Relaxed surfaces of LaCoSn2 (P4/nmm)

Miller indices refer to the conventional cell with roughly a = 4.5 Å, c = 9.6 Å. A slab's termination, or an adsorbate's site, needn't be the most stable one. Unless it was free, the lattice is the bulk crystal's, which may come from another functional.

A (112) slab (8 Co, 8 La and 16 Sn atoms, net moment 0.5 μB), relaxed in r2SCAN+rVV10:
32
Lattice="6.2741 0 0 0 11.4984 0 0 0 25.2596" pbc="T T F"
Sn 4.706 2.789 7.964
Co 4.706 9.167 8.24
Sn 0.001 6.985 8.484
Sn 3.136 6.985 8.484
La 1.569 9.866 8.675
La 1.569 3.924 8.757
Sn 4.706 0.105 9.185
Co 4.706 4.957 9.224
Sn 1.569 1.037 10.577
Co 1.569 7.657 10.665
La 4.706 8.516 11.189
Sn 0.008 5.51 11.279
Sn 3.129 5.51 11.279
La 4.706 2.494 11.38
Co 1.569 3.35 11.852
Sn 1.569 9.835 12.045
Sn 4.706 11.027 13.214
Co 4.706 6.014 13.408
La 1.569 6.87 13.879
Sn 3.145 3.854 13.98
Sn 6.266 3.854 13.98
La 1.569 0.848 14.071
Co 4.706 1.707 14.594
Sn 4.706 8.326 14.683
Co 1.569 4.407 16.036
Sn 1.569 9.259 16.075
La 4.706 5.439 16.503
La 4.706 10.995 16.585
Sn 3.138 2.378 16.775
Sn 6.273 2.378 16.775
Co 1.569 0.197 17.02
Sn 1.569 6.575 17.295

A (116) slab (16 Co, 16 La and 32 Sn atoms, net moment 0.7 μB), relaxed in r2SCAN+rVV10 with the first 42 atoms held:
64
Lattice="6.2741 0 0 0 21.1125 0 0 0 31.3573" pbc="T T F"
Sn 0 0.229 12.104
Sn 3.137 0.229 12.104
Sn 1.569 12.548 12.11
La 1.569 5.533 12.153
Co 1.569 2.301 12.711
Co 4.706 16.486 12.926
Sn 4.706 6.239 13.528
Sn 4.706 9.764 13.54
La 4.706 13.254 13.484
Sn 0 18.558 13.534
Sn 3.137 18.558 13.534
La 4.706 2.748 13.583
Co 4.706 20.629 14.141
Co 1.569 13.702 14.356
La 1.569 10.47 14.914
Sn 1.569 3.454 14.958
Sn 1.569 6.979 14.97
Sn 0 15.773 14.964
Sn 3.137 15.773 14.964
La 1.569 21.077 15.013
Co 1.569 17.845 15.571
Co 4.706 10.917 15.786
La 4.706 7.685 16.344
Sn 4.706 0.67 16.388
Sn 4.706 4.195 16.4
Sn 0 12.989 16.394
Sn 3.137 12.989 16.394
La 4.706 18.292 16.443
Co 4.706 15.06 17.001
Co 1.569 8.133 17.216
Sn 1.569 1.411 17.83
La 1.569 4.901 17.774
Sn 0 10.204 17.824
Sn 3.137 10.204 17.824
Sn 1.569 18.998 17.818
La 1.569 15.508 17.873
Co 1.569 12.276 18.431
Co 4.706 5.348 18.646
La 4.706 2.116 19.204
Sn 4.706 16.214 19.247
Sn 0 7.42 19.253
Sn 3.137 7.42 19.253
Sn 4.706 21.064 8.073
La 1.569 0.323 9.153
Sn 1.569 18.189 9.406
Co 4.706 1.064 10.217
Sn 0.044 3.054 10.524
Sn 3.093 3.054 10.524
La 4.706 18.687 10.505
Sn 4.706 15.311 10.772
Co 4.706 4.793 11.548
Co 1.569 19.335 11.591
La 1.569 15.916 11.894
La 4.706 12.845 19.464
Co 1.569 2.856 19.81
Co 4.706 9.427 19.766
Sn 1.569 13.451 20.585
Sn 3.181 4.595 20.833
Sn 6.23 4.595 20.833
La 1.569 10.075 20.852
Co 1.569 6.586 21.141
Sn 4.706 10.573 21.952
La 4.706 7.326 22.205
Sn 1.569 7.698 23.284

A (102) slab (16 Co, 16 La and 32 Sn atoms), relaxed in r2SCAN+rVV10 with the first 20 atoms held:
64
Lattice="8.8631 0 0 -0.0196 13.0988 0 0 0 28.3115" pbc="T T F"
Sn 1.12 0.399 12.257
Sn 5.552 0.399 12.257
Sn 3.321 10.805 12.792
Sn 7.753 10.805 12.792
Sn 1.115 4.853 13.34
Sn 5.547 4.853 13.34
La 1.11 8.168 13.377
La 5.542 8.168 13.377
Co 1.12 2.259 13.965
Co 5.552 2.259 13.965
Co 3.331 5.948 14.346
Co 7.763 5.948 14.346
La 3.341 0.038 14.934
La 7.772 0.038 14.934
Sn 3.336 3.353 14.971
Sn 7.767 3.353 14.971
Sn 1.11 10.5 15.52
Sn 5.542 10.5 15.52
Sn 3.331 7.807 16.055
Sn 7.763 7.807 16.055
Sn 3.307 8.787 8.177
Sn 7.739 8.788 8.177
La 3.328 5.458 8.571
La 7.76 5.459 8.571
Sn 1.113 2.992 9.185
Sn 5.545 2.992 9.185
Co 3.33 11.185 9.158
Co 7.761 11.187 9.153
Sn 3.349 0.579 9.869
Sn 7.781 0.582 9.866
Sn 1.098 7.697 9.951
Sn 5.529 7.697 9.951
La 1.106 10.991 10.017
La 5.541 10.993 10.018
Co 1.101 5.176 10.63
Co 5.532 5.176 10.63
Co 3.333 8.97 11.001
Co 7.764 8.97 11.001
Sn 3.32 6.335 11.717
Sn 7.751 6.335 11.717
La 3.332 3.053 11.766
La 7.764 3.052 11.766
La 1.119 5.154 16.545
La 5.551 5.154 16.545
Sn 1.131 1.871 16.595
Sn 5.563 1.871 16.595
Co 1.099 12.335 17.311
Co 5.53 12.335 17.311
Co 3.35 3.03 17.682
Co 7.782 3.03 17.682
La 3.323 10.312 18.293
La 7.757 10.314 18.294
Sn 3.354 0.51 18.361
Sn 7.785 0.51 18.361
Sn 1.102 7.625 18.446
Sn 5.533 7.627 18.442
Sn 3.338 5.214 19.127
Sn 7.769 5.214 19.127
Co 1.102 10.118 19.159
Co 5.533 10.12 19.153
La 1.123 2.748 19.74
La 5.555 2.748 19.74
Sn 1.124 12.517 20.134
Sn 5.556 12.518 20.134

A (100) slab (12 Co, 12 La and 24 Sn atoms), relaxed in r2SCAN+rVV10 with the first 16 atoms held:
48
Lattice="8.8631 0 0 0 9.6448 0 0 0 26.7189" pbc="T T F"
Sn 3.346 0 12.252
Sn 7.777 0 12.252
La 1.13 2.467 12.252
La 5.561 2.467 12.252
Sn 1.13 5.633 12.252
Sn 5.561 5.633 12.252
Co 1.13 8.158 12.252
Co 5.561 8.158 12.252
Sn 1.135 0 14.467
Sn 5.566 0 14.467
Co 3.351 1.487 14.467
Co 7.782 1.487 14.467
Sn 3.351 4.012 14.467
Sn 7.782 4.012 14.467
La 3.351 7.178 14.467
La 7.782 7.178 14.467
Sn 3.35 9.105 7.548
Sn 7.781 9.105 7.548
La 1.131 1.903 7.685
La 5.563 1.903 7.685
Co 1.122 7.742 7.965
Co 5.553 7.742 7.965
Sn 1.116 5.13 8.227
Sn 5.547 5.13 8.227
Sn 3.343 3.685 9.64
Sn 7.774 3.685 9.64
Co 3.321 1.191 9.788
Co 7.753 1.191 9.788
Sn 1.114 9.458 10.034
Sn 5.546 9.458 10.034
La 3.335 6.98 10.159
La 7.767 6.98 10.159
La 1.145 2.665 16.56
La 5.577 2.665 16.56
Sn 3.366 0.187 16.685
Sn 7.798 0.187 16.685
Co 1.159 8.454 16.931
Co 5.591 8.454 16.931
Sn 1.138 5.96 17.079
Sn 5.569 5.96 17.079
Sn 3.365 4.515 18.492
Sn 7.796 4.515 18.492
Co 3.359 1.903 18.753
Co 7.79 1.903 18.753
La 3.349 7.742 19.033
La 7.781 7.742 19.033
Sn 1.131 0.54 19.171
Sn 5.562 0.54 19.171

A (114) slab (12 Co, 12 La and 24 Sn atoms, net moment 1.7 μB), relaxed in r2SCAN+rVV10 with the first 22 atoms held:
48
Lattice="6.2741 0 0 0 15.8046 0 0 0 29.6372" pbc="T T F"
Co 4.706 6.793 12.176
Sn 1.569 10.814 12.266
La 4.706 15.226 12.865
La 1.569 7.391 12.952
Co 1.569 0.019 13.641
Sn 4.706 11.803 13.551
Sn 0 2.166 13.864
Sn 3.137 2.166 13.864
Co 1.569 4.313 14.086
Sn 4.706 8.334 14.177
La 1.569 12.746 14.775
La 4.706 4.911 14.863
Sn 1.569 9.323 15.461
Co 4.706 13.344 15.551
Sn 0 15.491 15.774
Sn 3.137 15.491 15.774
Co 4.706 1.834 15.997
Sn 1.569 5.854 16.087
La 4.706 10.266 16.685
La 1.569 2.432 16.773
Sn 4.706 6.844 17.371
Co 1.569 10.864 17.461
Sn 1.569 3.556 8.026
La 4.706 4.14 9.03
Sn 4.706 1.001 9.878
Co 1.569 5.037 9.933
Sn 3.159 7.065 9.875
Sn 6.252 7.065 9.875
Co 1.569 9.017 10.569
La 1.569 1.699 10.87
La 4.706 9.686 11.072
Sn 1.569 14.194 11.742
Co 4.706 2.561 11.802
Sn 0.007 4.646 11.948
Sn 3.13 4.646 11.948
Sn 3.144 13.011 17.689
Sn 6.267 13.011 17.689
Co 1.569 15.096 17.835
Sn 4.706 3.463 17.896
La 1.569 7.971 18.565
La 4.706 0.154 18.767
Co 4.706 8.64 19.069
Co 4.706 12.62 19.704
Sn 1.569 0.852 19.76
Sn 0.022 10.593 19.762
Sn 3.115 10.593 19.762
La 1.569 13.517 20.607
Sn 4.706 14.102 21.611

A (312) slab (16 Co, 16 La and 32 Sn atoms, net moment 5.4 μB), relaxed in r2SCAN+rVV10 with the first 24 atoms held:
64
Lattice="11.506 0 0 -4.6636 12.2404 0 0 0 26.9147" pbc="T T F"
Sn -2.508 7.812 11.666
Co 3.812 7.495 11.855
La 1.212 0.916 12.128
La 6.872 0.968 12.097
Sn 0 4.002 12.112
Sn 3.421 10.122 12.112
Co -0.391 6.629 12.37
Sn 5.929 6.312 12.559
Sn -0.797 11.673 13.011
Co 5.523 11.356 13.2
La 8.583 4.829 13.442
Sn 9.795 1.742 13.457
La 2.923 4.777 13.473
Sn 1.711 7.863 13.457
Co 1.32 10.49 13.715
Sn -3.866 10.173 13.904
Sn 5.577 3.293 14.356
Co 0.391 2.976 14.544
Sn 0 5.603 14.802
La 4.634 8.637 14.818
La -1.212 8.689 14.787
Sn 3.421 11.723 14.802
Co 7.694 2.11 15.06
Sn 2.508 1.793 15.249
Sn 5.167 11.109 8.114
La 8.236 1.713 8.425
Sn 5.266 0.173 9.102
Sn 0.054 2.435 9.248
La 4.372 5.217 9.228
Sn 7.478 6.664 9.212
Sn 3.41 8.806 9.212
Co -4.258 12.103 9.27
La -1.172 5.396 9.55
Co 2.883 11.334 9.689
Sn -2.01 11.028 9.948
Co 5.157 7.157 10.005
Co 2.043 3.65 10.512
Sn 7.233 4.023 10.534
Sn 1.69 6.302 10.712
Sn 9.769 0.205 10.795
La 0.534 9.372 10.801
La 6.427 9.458 10.797
Sn 4.169 2.293 10.959
Co 9.431 2.779 10.971
Co 2.075 6.826 15.944
Sn 7.337 7.312 15.955
La 5.079 0.147 16.118
La 10.972 0.233 16.114
Sn 1.737 9.4 16.12
Sn 9.816 3.304 16.202
Sn 4.273 5.582 16.38
Co -2.043 5.955 16.402
Co 6.349 2.449 16.909
Sn -2.653 10.817 16.966
Co 3.959 10.512 17.225
La 1.172 4.209 17.364
Co -0.405 9.743 17.645
Sn 8.096 0.8 17.703
Sn 4.027 2.942 17.702
La 7.134 4.388 17.687
Sn -0.054 7.17 17.666
Sn 6.24 9.433 17.812
La 3.27 7.892 18.49
Sn 1.676 10.736 18.801

A (114) slab (12 Co, 12 La and 24 Sn atoms, net moment 1.4 μB), relaxed in r2SCAN+rVV10 with the first 18 atoms held:
48
Lattice="6.2741 0 0 0 15.8046 0 0 0 27.1889" pbc="T T F"
La 4.706 15.226 11.64
La 1.569 7.391 11.728
Sn 4.706 11.803 12.326
Co 1.569 0.019 12.417
Sn 0 2.166 12.639
Sn 3.137 2.166 12.639
Co 1.569 4.313 12.862
Sn 4.706 8.334 12.952
La 4.706 4.911 13.638
La 1.569 12.746 13.551
Sn 1.569 9.323 14.237
Co 4.706 13.344 14.327
Sn 0 15.491 14.55
Sn 3.137 15.491 14.55
Co 4.706 1.834 14.772
Sn 1.569 5.854 14.863
La 1.569 2.432 15.549
La 4.706 10.266 15.461
La 4.706 4.175 7.898
Sn 4.706 0.996 8.566
Co 1.569 4.89 8.646
Sn 0.019 6.993 8.599
Sn 3.118 6.993 8.599
Co 1.569 8.964 9.378
Sn 4.706 12.881 9.518
La 1.569 1.731 9.7
La 4.706 9.6 9.777
Co 4.706 2.532 10.513
Sn 1.569 14.104 10.466
Sn 0.011 4.631 10.73
Sn 3.126 4.631 10.73
Co 4.706 6.79 10.917
Sn 1.569 10.986 10.866
Sn 4.706 6.671 16.323
Co 1.569 10.867 16.272
Sn 3.149 13.026 16.459
Sn 6.263 13.026 16.459
Sn 4.706 3.554 16.723
Co 1.569 15.125 16.676
La 1.569 8.057 17.411
La 4.706 0.122 17.489
Sn 1.569 4.777 17.671
Co 4.706 8.693 17.811
Co 4.706 12.768 18.543
Sn 1.569 0.857 18.622
Sn 3.156 10.665 18.59
Sn 6.255 10.665 18.59
La 1.569 13.483 19.291

A (116) slab (16 Co, 16 La and 32 Sn atoms, net moment 0.2 μB), relaxed in r2SCAN+rVV10 with the first 24 atoms held:
64
Lattice="6.2741 0 0 0 21.1125 0 0 0 27.1781" pbc="T T F"
Co 1.569 19.271 11.551
La 1.569 16.039 12.11
Sn 0 0.229 12.159
Sn 3.137 0.229 12.159
La 1.569 5.533 12.208
Sn 1.569 9.023 12.153
Sn 1.569 12.548 12.165
Co 1.569 2.301 12.767
Co 4.706 16.486 12.981
La 4.706 13.254 13.54
La 4.706 2.748 13.638
Sn 4.706 6.239 13.583
Sn 4.706 9.764 13.595
Sn 0 18.558 13.589
Sn 3.137 18.558 13.589
Co 4.706 20.629 14.197
Co 1.569 13.702 14.411
Sn 1.569 3.454 15.013
Sn 1.569 6.979 15.025
La 1.569 10.47 14.97
Sn 0 15.773 15.019
Sn 3.137 15.773 15.019
La 1.569 21.077 15.068
Co 1.569 17.845 15.627
Sn 0.515 8.146 7.715
La 4.705 2.994 7.934
Sn 0.338 15.713 8.631
Co 1.596 3.548 8.698
Sn 3.144 5.675 9.034
Sn 0.002 5.606 9.052
La 2.292 10.697 9.107
La 1.596 0.377 9.265
Sn 1.637 18.188 9.294
Sn 2.502 13.9 9.664
Co 0.469 9.686 9.785
Co 1.744 7.615 9.955
Co 4.688 0.95 10.134
La 4.76 18.756 10.558
La 4.775 8.043 10.749
Sn 0.039 2.957 10.752
Sn 3.143 3.023 10.76
Sn 4.739 15.318 10.794
Sn 5.395 11.402 11.014
Co 4.804 5.064 11.306
Co 4.645 10.911 15.908
Sn 4.046 4.692 16.266
Sn 4.789 0.572 16.435
Sn 3.102 13.028 16.425
Sn 6.265 12.989 16.428
La 4.612 7.937 16.479
La 4.675 18.325 16.604
Co 4.707 15.041 17.05
Co 1.309 8.438 17.191
Co 2.488 6.374 17.378
Sn 2.719 2.243 17.535
Sn 1.474 18.966 17.846
La 0.923 4.936 17.909
La 1.542 15.616 17.907
Sn 3.085 10.372 18.15
Sn 6.234 10.36 18.183
Co 1.54 12.465 18.487
Sn 3.392 20.788 18.863
La 4.668 13.019 19.253
Sn 2.307 7.831 19.496

A (101) slab (12 Co, 12 La and 24 Sn atoms), relaxed in r2SCAN+rVV10 with the first 20 atoms held:
48
Lattice="8.8631 0 0 4.4218 10.6142 0 0 0 27.7667" pbc="T T F"
La 3.341 3.285 11.847
La 7.772 3.285 11.847
La 5.552 8.693 11.893
La 9.983 8.693 11.893
Sn 5.557 5.526 12.877
Sn 9.988 5.526 12.877
Sn 1.13 0.955 13.215
Sn 5.561 0.955 13.215
Co 3.341 6.877 13.497
Co 7.772 6.877 13.497
Co 5.561 3.25 14.269
Co 9.993 3.25 14.269
Sn 7.772 9.172 14.552
Sn 12.204 9.172 14.552
Sn 3.346 4.601 14.89
Sn 7.777 4.601 14.89
La 3.351 1.435 15.874
La 7.782 1.435 15.874
La 5.561 6.842 15.92
La 9.993 6.842 15.92
La 3.336 4.666 8.206
La 7.767 4.666 8.206
Sn 5.494 7.248 8.696
Sn 9.926 7.248 8.696
Sn 1.107 2.429 9.295
Sn 5.539 2.429 9.295
Co 7.718 8.613 9.39
Co 12.149 8.613 9.39
Sn 3.303 0.517 10.15
Sn 7.734 0.517 10.15
Co 5.547 4.975 10.193
Co 9.979 4.975 10.193
Sn 3.33 6.44 10.861
Sn 7.761 6.44 10.861
Sn 5.573 3.687 16.906
Sn 10.004 3.687 16.906
Co 3.355 5.152 17.574
Co 7.786 5.152 17.574
Sn 5.599 9.61 17.616
Sn 10.031 9.61 17.616
Co 1.185 1.515 18.377
Co 5.616 1.515 18.377
Sn 3.364 7.698 18.472
Sn 7.795 7.698 18.472
Sn 3.408 2.88 19.071
Sn 7.839 2.88 19.071
La 5.566 5.461 19.56
La 9.998 5.461 19.56

A (104) slab (20 Co, 20 La and 40 Sn atoms), relaxed in r2SCAN+rVV10 with the first 32 atoms held:
80
Lattice="8.8631 0 0 -0.0391 20.1802 0 0 0 25.8651" pbc="T T F"
Sn 3.297 19.924 11.344
Sn 7.728 19.924 11.344
La 1.11 4.815 11.393
La 5.542 4.815 11.393
Co 3.331 2.401 11.591
Co 7.763 2.401 11.591
Sn 3.321 7.5 11.691
Sn 7.753 7.5 11.691
Sn 1.101 10.221 12.056
Sn 5.532 10.221 12.056
Co 1.091 15.321 12.156
Co 5.522 15.321 12.156
La 3.311 12.906 12.354
La 7.743 12.906 12.354
Sn 1.086 17.978 12.403
Sn 5.517 17.978 12.403
La 1.12 0.923 13.511
La 5.552 0.923 13.511
Sn 3.307 16.031 13.462
Sn 7.738 16.031 13.462
Co 3.302 18.688 13.709
Co 7.733 18.688 13.709
Sn 3.331 3.608 13.809
Sn 7.763 3.608 13.809
Sn 1.11 6.329 14.174
Sn 5.542 6.329 14.174
Co 1.101 11.428 14.274
Co 5.532 11.428 14.274
La 3.321 9.014 14.472
La 7.753 9.014 14.472
Sn 1.096 14.085 14.521
Sn 5.527 14.085 14.521
Sn 1.097 18.143 7.945
Sn 5.529 18.143 7.945
Co 1.096 3.056 8.054
Co 5.528 3.056 8.054
Sn 1.057 5.757 8.079
Sn 5.489 5.757 8.079
La 3.352 0.433 8.158
La 7.783 0.433 8.158
Sn 3.313 3.76 9.061
Sn 7.744 3.76 9.061
Sn 3.289 11.957 9.226
Sn 7.721 11.957 9.226
La 1.098 8.769 9.278
La 5.529 8.769 9.278
Co 3.253 6.482 9.434
Co 7.684 6.482 9.434
Sn 1.09 13.851 9.922
Sn 5.522 13.851 9.922
La 3.308 16.641 10.083
La 7.74 16.641 10.083
Co 1.067 19.296 10.121
Co 5.499 19.296 10.121
Sn 1.119 1.721 10.306
Sn 5.551 1.721 10.306
Sn 3.312 12.108 15.559
Sn 7.744 12.108 15.559
Co 3.325 14.713 15.744
Co 7.757 14.713 15.744
La 1.084 17.368 15.782
La 5.516 17.368 15.782
Sn 3.302 20.158 15.943
Sn 7.734 20.158 15.943
Co 1.179 7.347 16.432
Co 5.61 7.347 16.432
Sn 1.142 1.872 16.639
Sn 5.574 1.872 16.639
La 3.334 5.06 16.587
La 7.765 5.06 16.587
Sn 1.119 10.068 16.804
Sn 5.55 10.068 16.804
La 1.08 13.396 17.707
La 5.511 13.396 17.707
Sn 3.374 8.072 17.786
Sn 7.806 8.072 17.786
Co 3.335 10.773 17.811
Co 7.767 10.773 17.811
Sn 3.295 15.866 17.92
Sn 7.727 15.866 17.92

A (103) slab (16 Co, 16 La and 32 Sn atoms), relaxed in r2SCAN+rVV10 with the first 32 atoms held:
64
Lattice="8.8631 0 0 4.4022 16.4247 0 0 0 24.748" pbc="T T F"
Sn 5.527 10.147 10.422
Sn 9.959 10.147 10.422
Co 5.532 7.481 10.52
Co 9.964 7.481 10.52
La 3.321 5.112 11.028
La 7.753 5.112 11.028
Sn 1.11 2.411 11.078
Sn 5.542 2.411 11.078
La 5.522 13.389 11.118
La 9.954 13.389 11.118
Sn 7.733 16.09 11.067
Sn 12.165 16.09 11.067
Co 3.311 11.02 11.626
Co 7.743 11.02 11.626
Sn 3.316 8.354 11.723
Sn 7.748 8.354 11.723
Sn 5.537 6.56 13.025
Sn 9.969 6.56 13.025
Co 1.11 3.894 13.122
Co 5.542 3.894 13.122
La 3.331 1.525 13.63
La 7.763 1.525 13.63
La 5.532 9.802 13.72
La 9.964 9.802 13.72
Sn 7.743 12.503 13.67
Sn 12.175 12.503 13.67
Sn 5.522 15.249 13.681
Sn 9.954 15.249 13.681
Co 3.321 7.433 14.228
Co 7.753 7.433 14.228
Sn 3.326 4.767 14.326
Sn 7.758 4.767 14.326
Sn 5.485 13.6 7.675
Sn 9.916 13.6 7.675
Co 5.527 10.987 7.992
Co 9.959 10.987 7.992
La 1.116 0.181 8.454
La 5.548 0.181 8.454
Sn 5.545 5.972 8.54
Sn 9.977 5.972 8.54
La 3.321 8.493 8.452
La 7.753 8.493 8.452
Sn 3.307 11.861 8.931
Sn 7.739 11.861 8.931
Sn 3.323 2.568 9.074
Sn 7.755 2.568 9.074
Co 7.683 14.534 9.079
Co 12.115 14.534 9.079
Co 1.17 0.38 15.669
Co 5.602 0.38 15.669
Sn 5.53 12.346 15.674
Sn 9.962 12.346 15.674
Sn 1.115 3.053 15.817
Sn 5.546 3.053 15.817
Sn 3.308 8.942 16.208
Sn 7.74 8.942 16.208
La 5.532 6.421 16.296
La 9.964 6.421 16.296
La 7.737 14.734 16.294
La 12.168 14.734 16.294
Co 3.326 3.927 16.756
Co 7.758 3.927 16.756
Sn 3.369 1.314 17.073
Sn 7.8 1.314 17.073
